Relaxed structures from a DFT study of these cases:
- the reaction O-H* + HfCl4 → O-HfCl3* + HCl on wurtzite CoO(0001) with 5.7 bridging OH per nm² (a model of cobalt's native oxide)
- the reaction HfCl4 → HfCl3* + Cl* on wurtzite CoO(0001) with 5.7 bridging OH per nm² (a model of cobalt's native oxide)
- HfCl4 adsorbed on wurtzite CoO(0001) with 5.7 bridging OH per nm² (a model of cobalt's native oxide)

They can include metastable forms and reference structures, such as a clean host or a free molecule. Learned potentials proposed many of the starting structures, and made any amorphous part.

A slab (Cl4Co48H16HfO56), relaxed in r2SCAN+rVV10 with the first 40 atoms held:
125
Lattice="12.7368 0 0 -6.3684 11.0304 0 0 0 27.5" pbc="T T F"
H 1.754 0.906 6.001
H 8.122 0.905 6.001
H 0.161 3.662 6
H 6.529 3.664 6.001
H -1.429 6.42 6.001
H 4.937 6.42 6.001
H -3.023 9.176 6.001
H 3.343 9.178 6.001
O 1.616 0.842 6.953
O 7.983 0.842 6.953
O 4.662 0.851 7.036
O 11.029 0.853 7.035
O 0.023 3.598 6.952
O 3.07 3.609 7.035
O 6.391 3.6 6.953
O 9.437 3.61 7.036
O -1.568 6.356 6.953
O 1.477 6.366 7.036
O 4.799 6.357 6.953
O 7.845 6.368 7.035
O -3.161 9.113 6.953
O -0.115 9.124 7.035
O 3.206 9.114 6.953
O 6.253 9.126 7.036
Co -0.131 1.685 7.573
Co 6.238 1.686 7.574
Co -1.722 4.443 7.574
Co 4.645 4.444 7.574
Co -3.314 7.199 7.574
Co 3.053 7.201 7.574
Co -4.906 9.958 7.574
Co 1.46 9.959 7.574
Co 3.228 1.888 7.74
Co 9.595 1.89 7.74
Co 1.635 4.645 7.739
Co 8.002 4.647 7.74
Co 0.044 7.403 7.741
Co 6.411 7.405 7.74
Co -1.55 10.16 7.74
Co 4.818 10.162 7.739
O -0.025 1.84 9.537
O 6.376 1.791 9.501
O 4.765 4.544 9.505
O -1.671 4.643 9.516
O 3.133 7.302 9.514
O -3.286 7.407 9.526
O 1.557 10.06 9.511
O -4.817 10.143 9.55
O 3.206 1.808 9.704
O 9.569 1.903 9.705
O 1.622 4.569 9.691
O 7.954 4.649 9.693
O 0.037 7.303 9.698
O 6.314 7.418 9.678
O -1.561 10.055 9.709
O 4.74 10.194 9.689
Co 7.968 0.872 10.143
Co 6.355 3.629 10.149
Co -0.071 3.704 10.119
Co 4.728 6.385 10.141
Co -1.681 6.491 10.135
Co 3.156 9.145 10.142
Co -3.247 9.219 10.246
Co 1.547 0.938 10.263
Co 4.829 0.894 10.306
Co 7.896 6.501 10.343
Co 6.328 9.268 10.335
Co 11.151 0.996 10.415
Co 3.224 3.666 10.352
Co 9.536 3.747 10.392
Co 1.623 6.396 10.402
Co 0.044 9.141 10.372
O 8.035 0.677 12.042
O 6.402 3.435 12.046
O -0.165 3.77 12.033
O 4.768 6.193 12.037
O 3.221 8.952 12.039
O -1.76 6.604 12.058
O 1.588 0.979 12.229
O -3.2 9.267 12.217
O 4.897 0.848 12.277
O 3.258 3.653 12.326
O 7.779 6.54 12.313
O 6.232 9.288 12.302
O 11.134 1.059 12.411
O 9.478 3.809 12.386
O 1.659 6.317 12.401
O 0.118 9.033 12.366
Co 3.273 1.777 12.832
Co -1.627 4.782 12.779
Co -3.325 7.442 12.828
Co -1.501 10.027 12.825
Co -4.848 10.154 12.841
Co 6.563 1.701 12.869
Co 9.394 1.888 12.887
Co 0.038 2.02 12.898
Co 1.537 4.422 12.881
Co 4.941 4.475 12.872
Co 7.753 4.64 12.891
Co -0.047 7.16 12.895
Co 3.321 7.222 12.877
Co 6.111 7.403 12.874
Co 1.766 9.968 12.875
Co 4.576 10.169 12.884
O 7.95 1.997 14.244
O 0.894 3.172 14.259
O 6.326 4.75 14.255
O -0.719 5.828 14.253
O 4.707 7.509 14.259
O 3.15 10.276 14.252
O -3.094 6.836 14.746
O -4.658 10.222 14.723
H -2.162 6.501 14.834
H 7.818 2.711 14.878
H -0.158 5.333 14.863
H 6.221 5.469 14.887
H 4.606 8.234 14.886
H 3.025 10.99 14.887
H 1.466 2.821 14.952
Cl 3.741 1.852 15.132
Cl -1.267 9.842 15.136
H -3.285 7.397 15.525
Hf -3.516 10.649 16.074
Cl -3.502 8.606 17.35
Cl 1.613 0.917 17.612

A slab (Cl4Co48H16HfO56), relaxed in r2SCAN+rVV10 with the first 40 atoms held:
125
Lattice="12.7368 0 0 -6.3684 11.0304 0 0 0 27.5" pbc="T T F"
H 1.754 0.906 6.001
H 8.122 0.905 6.001
H 0.161 3.662 6
H 6.529 3.664 6.001
H -1.429 6.42 6.001
H 4.937 6.42 6.001
H -3.023 9.176 6.001
H 3.343 9.178 6.001
O 1.616 0.842 6.953
O 7.983 0.842 6.953
O 4.662 0.851 7.036
O 11.029 0.853 7.035
O 0.023 3.598 6.952
O 3.07 3.609 7.035
O 6.391 3.6 6.953
O 9.437 3.61 7.036
O -1.568 6.356 6.953
O 1.477 6.366 7.036
O 4.799 6.357 6.953
O 7.845 6.368 7.035
O -3.161 9.113 6.953
O -0.115 9.124 7.035
O 3.206 9.114 6.953
O 6.253 9.126 7.036
Co -0.131 1.685 7.573
Co 6.238 1.686 7.574
Co -1.722 4.443 7.574
Co 4.645 4.444 7.574
Co -3.314 7.199 7.574
Co 3.053 7.201 7.574
Co -4.906 9.958 7.574
Co 1.46 9.959 7.574
Co 3.228 1.888 7.74
Co 9.595 1.89 7.74
Co 1.635 4.645 7.739
Co 8.002 4.647 7.74
Co 0.044 7.403 7.741
Co 6.411 7.405 7.74
Co -1.55 10.16 7.74
Co 4.818 10.162 7.739
O 6.328 1.777 9.514
O -0.093 1.926 9.529
O -1.638 4.612 9.541
O 4.75 4.552 9.509
O 3.202 7.321 9.496
O -3.239 7.379 9.532
O 1.562 10.04 9.514
O -4.845 10.159 9.516
O 3.236 1.778 9.693
O 9.51 1.89 9.68
O 1.63 4.547 9.705
O 7.922 4.679 9.687
O -0.002 7.309 9.703
O 6.37 7.429 9.705
O -1.548 10.06 9.703
O 4.783 10.189 9.694
Co 7.924 0.857 10.142
Co 1.505 0.982 10.115
Co 6.342 3.624 10.136
Co 3.183 9.161 10.132
Co -1.676 6.442 10.217
Co 4.779 6.388 10.159
Co -3.256 9.23 10.154
Co 3.234 3.623 10.349
Co -0.062 3.734 10.274
Co 9.509 3.743 10.333
Co 1.647 6.424 10.282
Co 4.819 0.865 10.395
Co 11.103 1.007 10.362
Co 7.947 6.513 10.405
Co 0.041 9.149 10.389
Co 6.359 9.274 10.397
O 7.994 0.669 12.037
O 1.421 1.09 12.032
O 6.414 3.421 12.031
O 3.266 8.989 12.029
O 4.848 6.188 12.058
O -3.346 9.31 12.078
O 0.012 3.901 12.237
O 1.744 6.425 12.245
O -1.741 6.451 12.171
O 11.032 1.065 12.346
O 3.323 3.501 12.335
O 9.442 3.786 12.285
O 4.861 0.761 12.394
O 7.917 6.569 12.403
O 0.107 9.062 12.39
O 6.318 9.342 12.39
Co -0.095 2.021 12.792
Co 1.766 4.575 12.811
Co 0.008 7.148 12.773
Co -4.811 10.338 12.834
Co 3.154 1.636 12.861
Co 6.519 1.682 12.855
Co 9.326 1.893 12.926
Co 4.966 4.439 12.883
Co 7.771 4.64 12.867
Co 3.397 7.263 12.861
Co 6.203 7.42 12.882
Co -3.198 7.535 12.887
Co -1.612 9.899 12.891
Co 1.779 9.971 12.862
Co 4.603 10.193 12.882
Co -1.678 4.668 12.982
O 4.778 7.556 14.243
O 3.166 10.289 14.245
O 2.447 0.403 14.262
O 7.867 1.959 14.258
O 6.358 4.737 14.251
O -0.271 5.811 14.328
O -2.243 8.622 14.261
O 0.602 2.474 14.593
H 1.241 1.785 14.864
H 7.758 2.677 14.893
H 6.237 5.449 14.888
H 4.659 8.28 14.868
H -3.371 10.997 14.92
H 3.042 10.998 14.886
H -0.829 6.294 14.96
Cl 10.607 3.563 15.114
Cl 2.541 4.917 15.062
H -1.784 8.353 15.061
Hf 0.265 4.177 15.717
Cl -0.603 5.888 17.225
Cl 0.972 2.946 17.594

A slab (Cl4Co48H16HfO56), relaxed in r2SCAN+rVV10 with the first 40 atoms held:
125
Lattice="12.7368 0 0 -6.3684 11.0304 0 0 0 27.5" pbc="T T F"
H 1.754 0.906 6.001
H 8.122 0.905 6.001
H 0.161 3.662 6
H 6.529 3.664 6.001
H -1.429 6.42 6.001
H 4.937 6.42 6.001
H -3.023 9.176 6.001
H 3.343 9.178 6.001
O 1.616 0.842 6.953
O 7.983 0.842 6.953
O 4.662 0.851 7.036
O 11.029 0.853 7.035
O 0.023 3.598 6.952
O 3.07 3.609 7.035
O 6.391 3.6 6.953
O 9.437 3.61 7.036
O -1.568 6.356 6.953
O 1.477 6.366 7.036
O 4.799 6.357 6.953
O 7.845 6.368 7.035
O -3.161 9.113 6.953
O -0.115 9.124 7.035
O 3.206 9.114 6.953
O 6.253 9.126 7.036
Co -0.131 1.685 7.573
Co 6.238 1.686 7.574
Co -1.722 4.443 7.574
Co 4.645 4.444 7.574
Co -3.314 7.199 7.574
Co 3.053 7.201 7.574
Co -4.906 9.958 7.574
Co 1.46 9.959 7.574
Co 3.228 1.888 7.74
Co 9.595 1.89 7.74
Co 1.635 4.645 7.739
Co 8.002 4.647 7.74
Co 0.044 7.403 7.741
Co 6.411 7.405 7.74
Co -1.55 10.16 7.74
Co 4.818 10.162 7.739
O -0.063 1.844 9.521
O 6.365 1.874 9.499
O -1.671 4.635 9.516
O 4.725 4.576 9.523
O -3.238 7.332 9.53
O 3.127 7.344 9.515
O -4.846 10.125 9.53
O 1.527 10.098 9.519
O 3.177 1.828 9.7
O 9.592 1.856 9.689
O 1.63 4.585 9.7
O 7.963 4.628 9.682
O 0.038 7.366 9.713
O 6.381 7.388 9.697
O -1.585 10.103 9.689
O 4.788 10.132 9.705
Co 7.947 0.922 10.12
Co -0.069 3.701 10.097
Co 4.74 6.437 10.123
Co -3.252 9.182 10.12
Co 3.139 9.193 10.142
Co 1.512 0.929 10.185
Co 6.341 3.704 10.187
Co -1.628 6.457 10.198
Co 4.824 0.942 10.266
Co 11.153 0.939 10.425
Co 3.211 3.667 10.388
Co 9.53 3.703 10.378
Co 1.613 6.425 10.386
Co 7.945 6.444 10.414
Co 0.002 9.207 10.398
Co 6.36 9.214 10.423
O 7.942 0.848 12.031
O -0.135 3.728 12.013
O 4.697 6.361 12.034
O 1.486 0.949 12.142
O 6.358 3.668 12.102
O -1.546 6.5 12.143
O 3.096 9.109 12.059
O -3.247 9.156 12.055
O 4.897 0.954 12.233
O 9.463 3.645 12.315
O 11.16 0.921 12.398
O 3.223 3.577 12.406
O 1.615 6.313 12.386
O 7.89 6.412 12.36
O -0.062 9.23 12.404
O 6.366 9.201 12.405
Co -1.704 4.637 12.709
Co -3.22 7.332 12.731
Co 3.184 1.674 12.813
Co 6.497 1.888 12.766
Co -0.019 1.965 12.847
Co 4.824 4.61 12.794
Co 3.223 7.34 12.794
Co -4.748 10.149 12.767
Co -1.727 10.136 12.829
Co 1.629 10.131 12.796
Co 1.504 4.424 12.868
Co 0.027 7.341 12.945
Co 9.426 1.782 13.044
Co 4.616 10.05 13.05
Co 6.199 7.29 13.056
Co 7.822 4.555 13.265
O -3.241 10.976 14.044
O 7.81 2.605 14.135
O 6.08 5.463 14.118
O 4.56 8.174 14.096
O 2.991 10.919 14.103
O 0.861 3.119 14.266
O -1.077 4.978 14.548
O -2.434 7.758 14.482
H -0.383 4.309 14.746
H 1.374 2.81 15.018
H 4.445 8.116 15.048
H -2.85 8.476 14.975
H -3.214 10.997 15.005
H 7.748 2.558 15.093
H 6.054 5.463 15.078
H 2.885 10.859 15.056
Cl 0.515 7.532 15.244
Cl 8.819 5.268 15.636
Hf -1.702 6.369 15.913
Cl -2.429 8.119 17.436
Cl -0.702 5.094 17.65

A slab (Cl4Co48H16HfO56), relaxed in r2SCAN+rVV10 with the first 40 atoms held:
125
Lattice="12.7368 0 0 -6.3684 11.0304 0 0 0 27.5" pbc="T T F"
H 1.754 0.906 6.001
H 8.122 0.905 6.001
H 0.161 3.662 6
H 6.529 3.664 6.001
H -1.429 6.42 6.001
H 4.937 6.42 6.001
H -3.023 9.176 6.001
H 3.343 9.178 6.001
O 1.616 0.842 6.953
O 7.983 0.842 6.953
O 4.662 0.851 7.036
O 11.029 0.853 7.035
O 0.023 3.598 6.952
O 3.07 3.609 7.035
O 6.391 3.6 6.953
O 9.437 3.61 7.036
O -1.568 6.356 6.953
O 1.477 6.366 7.036
O 4.799 6.357 6.953
O 7.845 6.368 7.035
O -3.161 9.113 6.953
O -0.115 9.124 7.035
O 3.206 9.114 6.953
O 6.253 9.126 7.036
Co -0.131 1.685 7.573
Co 6.238 1.686 7.574
Co -1.722 4.443 7.574
Co 4.645 4.444 7.574
Co -3.314 7.199 7.574
Co 3.053 7.201 7.574
Co -4.906 9.958 7.574
Co 1.46 9.959 7.574
Co 3.228 1.888 7.74
Co 9.595 1.89 7.74
Co 1.635 4.645 7.739
Co 8.002 4.647 7.74
Co 0.044 7.403 7.741
Co 6.411 7.405 7.74
Co -1.55 10.16 7.74
Co 4.818 10.162 7.739
O 6.332 1.782 9.513
O -0.076 1.874 9.52
O 4.78 4.548 9.506
O -1.665 4.63 9.523
O 3.144 7.303 9.515
O -3.266 7.399 9.524
O -4.804 10.117 9.535
O 1.574 10.07 9.511
O 3.215 1.816 9.683
O 9.531 1.896 9.706
O 1.633 4.56 9.7
O 7.951 4.643 9.695
O 0.05 7.301 9.699
O 6.326 7.43 9.684
O -1.551 10.081 9.713
O 4.774 10.187 9.699
Co 1.535 0.953 10.121
Co 4.742 6.384 10.14
Co -1.665 6.479 10.131
Co 3.172 9.151 10.13
Co 7.922 0.879 10.172
Co 6.355 3.614 10.174
Co -0.064 3.718 10.151
Co -3.221 9.214 10.236
Co 7.907 6.499 10.333
Co 4.796 0.911 10.389
Co 11.119 0.998 10.395
Co 3.247 3.653 10.365
Co 9.532 3.741 10.393
Co 1.639 6.391 10.398
Co 0.051 9.15 10.35
Co 6.357 9.268 10.376
O 1.479 0.989 12.036
O 4.802 6.216 12.039
O 3.244 8.968 12.031
O 7.933 0.692 12.073
O 6.435 3.431 12.073
O -0.112 3.782 12.09
O -1.73 6.567 12.059
O -3.159 9.244 12.206
O 3.332 3.628 12.32
O 7.812 6.554 12.303
O 0.122 9.03 12.338
O 4.756 0.884 12.354
O 11.065 1.064 12.397
O 9.51 3.809 12.391
O 1.685 6.315 12.409
O 6.307 9.324 12.368
Co -0.005 1.974 12.8
Co 1.629 4.41 12.843
Co -1.597 4.772 12.816
Co -3.287 7.429 12.81
Co -1.477 10.051 12.834
Co -4.767 10.234 12.752
Co 9.325 1.891 12.882
Co 4.98 4.492 12.888
Co 7.786 4.649 12.873
Co -0.023 7.167 12.868
Co 3.347 7.234 12.866
Co 6.145 7.414 12.88
Co 1.769 9.972 12.862
Co 4.592 10.176 12.881
Co 6.449 1.7 12.969
Co 3.059 1.772 13.068
O 1.326 2.833 14.073
O 6.385 4.851 14.242
O 3.154 10.276 14.246
O 2.499 0.019 14.294
O 7.934 2.004 14.271
O -0.693 5.875 14.278
O 4.727 7.552 14.255
O -2.99 7.043 14.781
H 7.82 2.725 14.9
H -0.119 5.489 14.947
H 6.287 5.587 14.856
H -2.078 6.653 14.853
H 4.599 8.289 14.864
H 3.011 11.003 14.863
H 1.431 2.708 15.026
Cl -0.837 10.045 15.128
Cl 4.628 2.288 15.198
H -3.098 7.716 15.479
Hf 3.413 0.21 15.875
Cl -3.466 9.215 17.085
Cl 1.948 1.573 17.181

A slab (Cl4Co48H16HfO56), relaxed in r2SCAN+rVV10 with the first 40 atoms held:
125
Lattice="12.7368 0 0 -6.3684 11.0304 0 0 0 27.5" pbc="T T F"
H 1.754 0.906 6.001
H 8.122 0.905 6.001
H 0.161 3.662 6
H 6.529 3.664 6.001
H -1.429 6.42 6.001
H 4.937 6.42 6.001
H -3.023 9.176 6.001
H 3.343 9.178 6.001
O 1.616 0.842 6.953
O 7.983 0.842 6.953
O 4.662 0.851 7.036
O 11.029 0.853 7.035
O 0.023 3.598 6.952
O 3.07 3.609 7.035
O 6.391 3.6 6.953
O 9.437 3.61 7.036
O -1.568 6.356 6.953
O 1.477 6.366 7.036
O 4.799 6.357 6.953
O 7.845 6.368 7.035
O -3.161 9.113 6.953
O -0.115 9.124 7.035
O 3.206 9.114 6.953
O 6.253 9.126 7.036
Co -0.131 1.685 7.573
Co 6.238 1.686 7.574
Co -1.722 4.443 7.574
Co 4.645 4.444 7.574
Co -3.314 7.199 7.574
Co 3.053 7.201 7.574
Co -4.906 9.958 7.574
Co 1.46 9.959 7.574
Co 3.228 1.888 7.74
Co 9.595 1.89 7.74
Co 1.635 4.645 7.739
Co 8.002 4.647 7.74
Co 0.044 7.403 7.741
Co 6.411 7.405 7.74
Co -1.55 10.16 7.74
Co 4.818 10.162 7.739
O 6.342 1.788 9.515
O -0.083 1.908 9.522
O 4.737 4.54 9.515
O -1.68 4.656 9.517
O 3.17 7.295 9.514
O -3.237 7.375 9.53
O 1.595 10.064 9.503
O -4.857 10.164 9.517
O 3.227 1.801 9.703
O 9.549 1.884 9.687
O 1.627 4.544 9.708
O 7.909 4.674 9.685
O 0.071 7.32 9.707
O 6.366 7.431 9.7
O -1.559 10.081 9.698
O 4.776 10.181 9.702
Co 7.943 0.876 10.138
Co 1.511 0.982 10.145
Co 4.774 6.384 10.138
Co 3.183 9.14 10.145
Co -3.264 9.233 10.123
Co 6.333 3.629 10.163
Co -0.093 3.744 10.176
Co -1.633 6.485 10.182
Co 9.496 3.743 10.316
Co 0.057 9.179 10.339
Co 4.82 0.893 10.385
Co 11.134 0.994 10.398
Co 3.223 3.637 10.4
Co 1.655 6.383 10.387
Co 7.939 6.507 10.396
Co 6.354 9.271 10.405
O 8.01 0.682 12.034
O 4.87 6.195 12.037
O 3.244 8.949 12.046
O 1.43 1.051 12.066
O 6.406 3.438 12.058
O -0.199 3.89 12.11
O -1.567 6.577 12.125
O -3.337 9.273 12.054
O 9.414 3.739 12.274
O 0.098 9.167 12.323
O 4.877 0.825 12.384
O 11.105 1.052 12.392
O 3.287 3.556 12.398
O 1.747 6.28 12.388
O 7.913 6.541 12.38
O 6.322 9.322 12.403
Co -1.758 4.765 12.796
Co 0.122 7.287 12.819
Co -3.178 7.472 12.792
Co -1.62 9.961 12.798
Co -4.796 10.3 12.845
Co 3.154 1.662 12.892
Co 6.555 1.708 12.878
Co 9.374 1.869 12.878
Co -0.034 2.068 12.853
Co 1.566 4.403 12.903
Co 4.951 4.465 12.884
Co 3.407 7.209 12.86
Co 6.218 7.399 12.904
Co 1.783 9.99 12.869
Co 4.604 10.166 12.891
Co 7.784 4.617 12.955
O 2.575 0.317 14.231
O 0.95 3.091 14.221
O 3.167 10.272 14.246
O 7.952 1.987 14.251
O 6.327 4.757 14.271
O 4.774 7.511 14.254
O -2.212 8.591 14.294
H -2.986 9.056 14.654
Cl -2.689 5.39 14.842
O -0.005 7.088 14.786
H 1.48 2.663 14.9
H 7.863 2.683 14.911
H 6.241 5.458 14.926
H 4.656 8.222 14.893
H 3.035 10.974 14.893
H 3.023 0.094 15.053
H 0.697 6.565 15.189
Hf -1.545 7.55 16.091
Cl -3.838 7.984 16.732
Cl -0.625 9.587 16.842
Cl -0.729 6.076 17.732

A slab (Cl4Co48H16HfO56), relaxed in r2SCAN+rVV10 with the first 40 atoms held:
125
Lattice="12.7368 0 0 -6.3684 11.0304 0 0 0 27.5" pbc="T T F"
H 1.754 0.906 6.001
H 8.122 0.905 6.001
H 0.161 3.662 6
H 6.529 3.664 6.001
H -1.429 6.42 6.001
H 4.937 6.42 6.001
H -3.023 9.176 6.001
H 3.343 9.178 6.001
O 1.616 0.842 6.953
O 7.983 0.842 6.953
O 4.662 0.851 7.036
O 11.029 0.853 7.035
O 0.023 3.598 6.952
O 3.07 3.609 7.035
O 6.391 3.6 6.953
O 9.437 3.61 7.036
O -1.568 6.356 6.953
O 1.477 6.366 7.036
O 4.799 6.357 6.953
O 7.845 6.368 7.035
O -3.161 9.113 6.953
O -0.115 9.124 7.035
O 3.206 9.114 6.953
O 6.253 9.126 7.036
Co -0.131 1.685 7.573
Co 6.238 1.686 7.574
Co -1.722 4.443 7.574
Co 4.645 4.444 7.574
Co -3.314 7.199 7.574
Co 3.053 7.201 7.574
Co -4.906 9.958 7.574
Co 1.46 9.959 7.574
Co 3.228 1.888 7.74
Co 9.595 1.89 7.74
Co 1.635 4.645 7.739
Co 8.002 4.647 7.74
Co 0.044 7.403 7.741
Co 6.411 7.405 7.74
Co -1.55 10.16 7.74
Co 4.818 10.162 7.739
O -0.048 1.843 9.531
O 6.325 1.835 9.511
O -1.637 4.592 9.527
O 4.733 4.583 9.512
O 3.121 7.332 9.517
O -3.254 7.385 9.526
O 1.546 10.112 9.508
O -4.858 10.15 9.531
O 3.192 1.834 9.72
O 9.558 1.885 9.687
O 1.599 4.613 9.696
O 7.993 4.626 9.705
O 0.016 7.339 9.692
O 6.389 7.353 9.69
O -1.586 10.081 9.701
O 4.77 10.114 9.674
Co 7.934 0.925 10.136
Co 6.346 3.685 10.13
Co -1.655 6.444 10.141
Co 4.734 6.434 10.128
Co 3.136 9.178 10.136
Co 1.523 0.937 10.224
Co -0.044 3.686 10.187
Co -3.277 9.221 10.168
Co 4.803 0.904 10.333
Co 11.125 0.927 10.344
Co 3.185 3.705 10.359
Co 9.567 3.709 10.43
Co 1.594 6.443 10.414
Co 7.967 6.459 10.421
Co 0.029 9.177 10.352
Co 6.345 9.198 10.362
O 7.943 0.854 12.049
O 6.321 3.6 12.048
O 4.719 6.353 12.044
O 3.141 9.11 12.049
O 0.007 3.637 12.12
O -1.707 6.443 12.056
O -3.341 9.307 12.121
O 1.555 0.972 12.204
O 4.867 0.818 12.333
O 11.078 0.855 12.284
O 3.158 3.7 12.343
O 0.085 9.146 12.325
O 6.299 9.144 12.308
O 9.565 3.68 12.4
O 7.957 6.445 12.398
O 1.58 6.459 12.39
Co -0.079 1.842 12.751
Co 3.232 1.81 12.755
Co 6.464 1.838 12.772
Co 4.825 4.59 12.76
Co -1.547 4.652 12.79
Co 3.234 7.349 12.779
Co -3.186 7.458 12.763
Co -1.624 9.966 12.825
Co 1.679 10.122 12.782
Co -4.899 10.159 12.851
Co 7.835 4.532 13.045
Co 6.214 7.275 13.038
Co 9.444 1.767 13.068
Co 1.483 4.599 13.072
Co -0.138 7.306 13.067
Co 4.632 10.022 13.05
O 7.777 2.651 14.102
O 6.172 5.381 14.092
O -0.317 5.546 14.085
O 4.591 8.144 14.107
O -1.814 8.321 14.053
O 3.01 10.925 14.11
O 3.329 1.287 14.682
Cl -0.668 2.257 14.988
O 1.791 3.821 14.961
H -0.158 5.289 14.997
H 6.059 5.315 15.044
H -1.935 8.355 15.005
H 4.161 1.578 15.078
H 7.674 2.62 15.057
H 4.531 8.116 15.065
Cl -5.263 10.494 15.13
H 2.958 10.884 15.069
H 2.617 4.195 15.303
Hf 1.733 1.931 15.81
Cl 3.651 2.905 17.061
Cl 0.839 1.438 17.94

A slab (Co48H16O56), relaxed in r2SCAN+rVV10 with the first 40 atoms held:
120
Lattice="12.7368 0 0 -6.3684 11.0304 0 0 0 27.5" pbc="T T F"
H 1.754 0.906 6.001
H 8.122 0.905 6.001
H 0.161 3.662 6
H 6.529 3.664 6.001
H -1.429 6.42 6.001
H 4.937 6.42 6.001
H -3.023 9.176 6.001
H 3.343 9.178 6.001
O 1.616 0.842 6.953
O 7.983 0.842 6.953
O 4.662 0.851 7.036
O 11.029 0.853 7.035
O 0.023 3.598 6.952
O 3.07 3.609 7.035
O 6.391 3.6 6.953
O 9.437 3.61 7.036
O -1.568 6.356 6.953
O 1.477 6.366 7.036
O 4.799 6.357 6.953
O 7.845 6.368 7.035
O -3.161 9.113 6.953
O -0.115 9.124 7.035
O 3.206 9.114 6.953
O 6.253 9.126 7.036
Co -0.131 1.685 7.573
Co 6.238 1.686 7.574
Co -1.722 4.443 7.574
Co 4.645 4.444 7.574
Co -3.314 7.199 7.574
Co 3.053 7.201 7.574
Co -4.906 9.958 7.574
Co 1.46 9.959 7.574
Co 3.228 1.888 7.74
Co 9.595 1.89 7.74
Co 1.635 4.645 7.739
Co 8.002 4.647 7.74
Co 0.044 7.403 7.741
Co 6.411 7.405 7.74
Co -1.55 10.16 7.74
Co 4.818 10.162 7.739
O 6.413 1.814 9.485
O -0.055 1.878 9.523
O 4.747 4.536 9.517
O -1.653 4.64 9.515
O 3.155 7.303 9.514
O -3.274 7.374 9.508
O 1.535 10.04 9.528
O -4.839 10.152 9.53
O 3.209 1.807 9.694
O 9.571 1.91 9.703
O 1.657 4.566 9.709
O 7.974 4.66 9.692
O 0.063 7.35 9.715
O 6.32 7.443 9.695
O -1.55 10.071 9.695
O 4.77 10.18 9.707
Co 7.978 0.861 10.134
Co 6.365 3.646 10.123
Co -0.051 3.726 10.138
Co -1.649 6.495 10.096
Co -3.247 9.221 10.143
Co 3.16 9.153 10.129
Co 1.527 0.96 10.199
Co 4.745 6.38 10.151
Co 4.851 0.916 10.279
Co 7.902 6.509 10.342
Co 11.149 0.995 10.403
Co 3.237 3.632 10.415
Co 9.551 3.753 10.394
Co 1.639 6.405 10.398
Co 6.359 9.283 10.42
Co 0.014 9.176 10.46
O 8.098 0.666 12.032
O 6.461 3.464 12.02
O -1.69 6.569 12.021
O 3.23 8.955 12.035
O 1.449 1.021 12.134
O -0.134 3.82 12.062
O 4.799 6.175 12.055
O -3.241 9.11 12.057
O 5.024 0.931 12.205
O 7.776 6.527 12.324
O 11.125 1.058 12.405
O 3.297 3.518 12.412
O 9.509 3.825 12.394
O 1.672 6.314 12.406
O 6.359 9.357 12.42
O -0.018 9.138 12.498
Co -3.281 7.355 12.739
Co 6.641 1.727 12.822
Co -1.605 4.8 12.811
Co 3.23 1.575 12.883
Co 9.417 1.9 12.874
Co -0.002 2.05 12.883
Co 1.596 4.399 12.876
Co 4.969 4.425 12.859
Co 7.776 4.646 12.885
Co -0.028 7.216 12.863
Co 3.343 7.213 12.857
Co 6.13 7.441 12.866
Co 1.748 9.953 12.859
Co -1.738 10.16 12.882
Co 4.607 10.166 12.871
Co -4.651 10.262 12.874
O -3.17 10.968 13.905
O 7.99 2 14.251
O 0.943 3.141 14.269
O 6.349 4.718 14.273
O -0.727 5.918 14.287
O 4.717 7.539 14.255
O 3.165 10.242 14.251
H 7.847 2.75 14.839
H -1.987 6.813 14.818
O -2.858 7.312 14.762
H 4.572 8.302 14.826
H 3.033 10.993 14.84
H 1.53 2.735 14.915
H -0.156 5.446 14.903
H 6.224 5.469 14.862
H -2.743 8.181 15.165
